Relaxed surfaces of Sc2Te5O13 (P-1)

Miller indices refer to the conventional cell with roughly a = 6.6 Å, b = 8.6 Å, c = 10.5 Å, alpha = 86.5°, beta = 86.4°, gamma = 74.1°. A slab's termination, or an adsorbate's site, needn't be the most stable one. Unless it was free, the lattice is the bulk crystal's, which may come from another functional.

A (001) slab (26 O, 4 Sc and 10 Te atoms), relaxed in r2SCAN+rVV10:
40
Lattice="6.5614 0 0 2.3467 8.149 0 0 0 25.6171" pbc="T T F"
Te 4.138 7.445 7.489
O 4.92 5.764 7.8
O 2.511 7.222 8.304
O 2.661 0.322 8.791
Te 2.248 2.722 9.094
O 2.24 4.497 9.675
Te 5.435 5.078 9.735
O 6.713 6.439 9.803
O 7.169 2.209 9.871
Sc 2.179 6.467 10.212
O 3.394 2.119 10.447
O 4.242 6.311 10.492
Sc 5.753 8.146 10.804
O 5.559 0.242 10.879
O 6.039 4.507 11.596
Te 6.559 1.561 11.761
O 1.562 0.441 11.885
O 1.923 5.912 12.258
Te 3.436 3.588 12.56
O 6.011 7.163 12.622
O 4.254 1.943 12.996
Te 6.828 5.518 13.057
O 1.78 3.194 13.359
O 6.356 0.516 13.732
Te 3.706 7.544 13.856
O 4.226 4.599 14.021
O 2.359 0.715 14.738
Sc 4.512 0.96 14.813
O 6.022 2.795 15.125
O 6.87 6.987 15.17
Sc 1.525 2.639 15.405
O 3.096 6.896 15.746
O 3.551 2.667 15.814
Te 4.83 4.028 15.882
O 1.463 4.609 15.942
Te 8.016 6.384 16.524
O 5.257 0.634 16.826
O 1.192 1.883 17.313
O 5.345 3.342 17.817
Te 6.126 1.661 18.128

A (001) slab (52 O, 8 Sc and 20 Te atoms), relaxed in r2SCAN+rVV10 with the first 48 atoms held:
80
Lattice="6.5614 0 0 2.3467 8.149 0 0 0 35.8699" pbc="T T F"
O 1.556 0.458 11.907
O 1.905 5.912 12.289
Te 3.454 3.583 12.544
O 6.007 7.17 12.652
O 4.258 1.935 12.965
Te 6.81 5.523 13.073
O 1.799 3.194 13.328
O 6.362 0.499 13.71
Te 3.708 7.537 13.82
O 4.22 4.556 14.005
O 2.351 0.709 14.697
Sc 4.534 0.928 14.768
O 6.029 2.789 15.087
O 6.912 6.964 15.168
Sc 1.522 2.686 15.341
O 3.124 6.907 15.706
O 3.553 2.618 15.799
Te 4.833 3.981 15.88
O 1.523 4.603 15.949
Te 8.056 6.382 16.534
O 5.28 0.607 16.766
O 1.15 1.874 17.263
O 5.354 3.272 17.741
Te 4.851 8.024 17.703
O 5.589 6.312 18.129
Te 6.092 1.56 18.167
O 3.231 7.71 18.606
O 3.316 0.828 19.104
Te 2.887 3.202 19.336
O 2.858 4.981 19.921
Te 6.11 5.603 19.99
O 7.39 6.966 20.071
O 1.258 2.677 20.164
Sc 2.86 6.898 20.529
O 4.031 2.62 20.702
O 4.914 6.795 20.783
Sc 4.062 0.507 21.102
O 6.245 0.726 21.173
O 6.723 5.029 21.865
Te 0.674 2.047 22.05
O 2.235 0.936 22.16
O 2.583 6.39 22.542
Te 4.133 4.062 22.797
O 6.685 7.649 22.905
O 4.936 2.414 23.218
Te 7.489 6.001 23.326
O 2.477 3.672 23.581
O 0.479 0.977 23.962
Te 4.109 7.447 7.501
O 4.9 5.771 7.811
O 2.487 7.216 8.324
O 2.637 0.323 8.8
Te 2.236 2.721 9.089
O 2.227 4.494 9.682
Te 5.416 5.086 9.747
O 6.696 6.446 9.817
O 7.16 2.206 9.872
Sc 2.161 6.46 10.23
O 3.393 2.113 10.43
O 4.227 6.32 10.512
Sc 3.398 0.006 10.814
O 5.554 0.241 10.887
O 6.028 4.516 11.599
Te 6.547 1.57 11.763
Te 4.396 8.015 24.107
O 4.915 5.068 24.271
O 3.043 1.194 24.983
Sc 5.198 1.43 25.056
O 6.716 3.264 25.358
O 7.55 7.471 25.44
Sc 2.221 3.124 25.64
O 3.783 7.378 25.998
O 4.247 3.138 26.053
Te 5.527 4.498 26.123
O 2.155 5.09 26.188
Te 2.146 6.863 26.781
O 5.959 1.112 27.07
O 1.895 2.368 27.546
O 6.043 3.813 28.059
Te 6.834 2.137 28.369
